Relaxed surfaces of MnSnB2O6 (R-3)

Miller indices refer to the conventional cell with roughly a = 4.8 Å, c = 15.4 Å. A slab's termination, or an adsorbate's site, needn't be the most stable one. Unless it was free, the lattice is the bulk crystal's, which may come from another functional.

A (01-12) slab with OH added as an adsorbate (8 B, 1 H, 4 Mn, 25 O and 4 Sn atoms, net moment 1 μB), relaxed in r2SCAN+U with the first 8 atoms held:
42
Lattice="4.7838 5.8107 0 -4.7838 5.8107 0 0 0 23.6538" pbc="T T F"
O -3.603 6.837 7.159
O 1.18 6.837 7.16
B -0.11 0.987 7.548
B -0.11 6.797 7.548
O -0.95 2.098 7.757
O -0.95 7.909 7.757
O -0.75 5.609 7.931
O 4.034 5.609 7.931
Mn -0.071 3.757 8.741
Sn 2.424 6.647 8.711
Sn -2.35 6.653 8.714
Mn -0.067 9.567 8.741
O -3.016 4.773 9.357
O 1.74 4.792 9.38
O 0.903 1.865 9.628
O 0.846 7.584 9.678
B 0.118 1.221 10.548
B -2.432 4.223 10.492
B 2.33 4.227 10.501
O 3.522 7.088 10.492
O -1.059 4.247 10.618
O -1.315 7.137 10.634
O -1.078 10.027 10.596
B 0.075 7.068 10.684
O 1.559 9.417 11.422
O 1.531 3.656 11.456
O -4.021 6.359 11.559
O 0.7 6.496 11.78
Sn 0.005 4.639 12.427
Mn 2.543 7.537 12.392
Sn 0.02 10.423 12.371
Mn -2.392 7.5 12.468
O -1.632 5.674 13.159
O 3.228 5.676 13.167
O -1.422 9.176 13.299
O -1.384 3.395 13.387
B 2.564 4.512 13.545
B -2.258 4.485 13.568
O 1.215 1.778 13.809
O -3.548 4.387 13.933
O 1.284 4.525 13.982
H 1.261 2.621 14.294

A (01-12) slab with O2H added as an adsorbate (8 B, 1 H, 4 Mn, 26 O and 4 Sn atoms, net moment 1 μB), relaxed in r2SCAN+U with the first 8 atoms held:
43
Lattice="4.7838 5.8107 0 -4.7838 5.8107 0 0 0 23.6538" pbc="T T F"
O -3.603 6.837 7.159
O 1.18 6.837 7.16
B -0.11 0.987 7.548
B -0.11 6.797 7.548
O -0.95 2.098 7.757
O -0.95 7.909 7.757
O -0.75 5.609 7.931
O 4.034 5.609 7.931
Mn -0.08 3.759 8.749
Sn -2.354 6.661 8.715
Sn 2.426 6.653 8.707
Mn -0.091 9.57 8.767
O -3.057 4.807 9.384
O 1.735 4.804 9.413
O 0.893 1.856 9.671
O 0.881 7.641 9.674
B -2.472 4.254 10.511
B 2.315 4.252 10.545
O -1.306 7.092 10.522
O 3.496 7.091 10.493
B 0.091 1.248 10.6
O -1.093 4.241 10.622
B 0.066 7.085 10.624
O -1.095 10.031 10.658
O 1.508 3.704 11.512
O 1.521 9.481 11.462
O -4.104 6.463 11.699
O 0.659 6.538 11.76
Sn -0.041 4.7 12.403
Mn 2.487 7.587 12.353
Sn -0.015 10.475 12.446
Mn -2.379 7.569 12.512
O -1.643 5.684 13.23
O 3.15 5.752 13.197
O -1.375 3.395 13.381
O -1.434 9.274 13.437
B -2.255 4.478 13.599
B 2.53 4.58 13.605
O -3.543 4.369 13.972
O 1.225 4.553 14.014
O 1.102 1.547 14.398
H 0.909 3.329 14.888
O 0.735 2.414 15.317

A (01-12) slab with O2H added as an adsorbate (8 B, 1 H, 4 Mn, 26 O and 4 Sn atoms, net moment 1 μB), relaxed in r2SCAN+U with the first 8 atoms held:
43
Lattice="4.7838 5.8107 0 -4.7838 5.8107 0 0 0 23.6538" pbc="T T F"
O -3.603 6.837 7.159
O 1.18 6.837 7.16
B -0.11 0.987 7.548
B -0.11 6.797 7.548
O -0.95 2.098 7.757
O -0.95 7.909 7.757
O -0.75 5.609 7.931
O 4.034 5.609 7.931
Mn -0.084 3.759 8.748
Sn -2.35 6.664 8.718
Sn 2.425 6.652 8.71
Mn -0.074 9.569 8.742
O -3.046 4.808 9.397
O 1.724 4.802 9.395
O 0.891 1.853 9.654
O 0.877 7.644 9.671
B 2.312 4.234 10.515
B -2.457 4.251 10.52
O -1.305 7.111 10.546
O 3.505 7.089 10.499
B 0.1 1.262 10.598
O -1.084 4.226 10.631
B 0.073 7.082 10.633
O -1.093 10.038 10.609
O 1.52 3.66 11.474
O 1.526 9.483 11.474
O -4.087 6.489 11.704
O 0.68 6.516 11.743
Sn -0.003 4.663 12.424
Mn 2.496 7.553 12.375
Sn -0.027 10.467 12.379
Mn -2.373 7.548 12.538
O -1.613 5.679 13.172
O 3.203 5.744 13.189
O -1.426 3.394 13.386
O -1.419 9.266 13.366
B -2.249 4.506 13.573
B 2.531 4.58 13.582
O -3.551 4.511 13.981
O 1.244 4.617 13.971
O -3.171 7.635 14.392
O 0.497 1.156 14.717
H -3.991 6.011 14.749

A (01-12) slab with O2H added as an adsorbate (8 B, 1 H, 4 Mn, 26 O and 4 Sn atoms, net moment 1 μB), relaxed in r2SCAN+U with the first 8 atoms held:
43
Lattice="4.7838 5.8107 0 -4.7838 5.8107 0 0 0 23.6538" pbc="T T F"
O -3.603 6.837 7.159
O 1.18 6.837 7.16
B -0.11 0.987 7.548
B -0.11 6.797 7.548
O -0.95 2.098 7.757
O -0.95 7.909 7.757
O -0.75 5.609 7.931
O 4.034 5.609 7.931
Sn -2.351 6.66 8.715
Sn 2.424 6.652 8.707
Mn -0.081 3.761 8.751
Mn -0.08 9.568 8.758
O -3.037 4.792 9.376
O 1.732 4.805 9.404
O 0.9 1.875 9.647
O 0.868 7.621 9.675
B -2.457 4.245 10.51
B 2.316 4.249 10.531
O 3.508 7.102 10.488
B 0.104 1.242 10.565
O -1.081 4.249 10.635
O -1.311 7.112 10.56
B 0.069 7.078 10.646
O -1.092 10.03 10.633
O 1.517 3.696 11.5
O 1.534 9.455 11.453
O -4.06 6.405 11.608
O 0.672 6.523 11.769
Sn -0.023 4.679 12.429
Mn 2.509 7.586 12.362
Sn -0.006 10.462 12.411
Mn -2.381 7.534 12.491
O -1.633 5.708 13.22
O 3.186 5.743 13.173
O -1.396 3.423 13.403
O -1.439 9.254 13.388
B -2.265 4.514 13.6
B 2.544 4.581 13.58
O 0.976 1.757 13.865
O -3.557 4.421 13.964
O 1.253 4.593 14.019
H 1.11 3.235 14.927
O 1.191 2.246 15.097

A (01-12) slab (8 B, 4 Mn, 24 O and 4 Sn atoms), relaxed in r2SCAN+U with the first 8 atoms held:
40
Lattice="4.7838 5.8107 0 -4.7838 5.8107 0 0 0 23.6538" pbc="T T F"
O -3.603 6.837 7.159
O 1.18 6.837 7.16
B -0.11 0.987 7.548
B -0.11 6.797 7.548
O -0.95 2.098 7.757
O -0.95 7.909 7.757
O -0.75 5.609 7.931
O 4.034 5.609 7.931
Sn -2.356 6.653 8.706
Sn 2.428 6.654 8.706
Mn -0.092 3.759 8.771
Mn -0.092 9.57 8.771
O -3.06 4.81 9.399
O 1.724 4.81 9.399
O 0.893 1.834 9.676
O 0.892 7.645 9.675
B -2.484 4.255 10.532
B 2.299 4.255 10.532
O -1.291 7.093 10.506
O 3.492 7.093 10.505
B 0.084 1.262 10.622
O -1.108 4.236 10.648
B 0.085 7.074 10.622
O -1.108 10.046 10.649
O 1.491 3.683 11.478
O 1.492 9.494 11.478
O -4.125 6.518 11.756
O 0.661 6.519 11.755
Sn -0.043 4.676 12.447
Mn -2.309 7.569 12.382
Mn 2.478 7.569 12.383
Sn -0.044 10.484 12.447
O -1.65 5.72 13.222
O 3.133 5.719 13.222
O -1.449 3.42 13.395
O -1.449 9.229 13.396
B -2.29 4.531 13.605
B 2.494 4.53 13.606
O -3.58 4.491 13.994
O 1.204 4.489 13.995
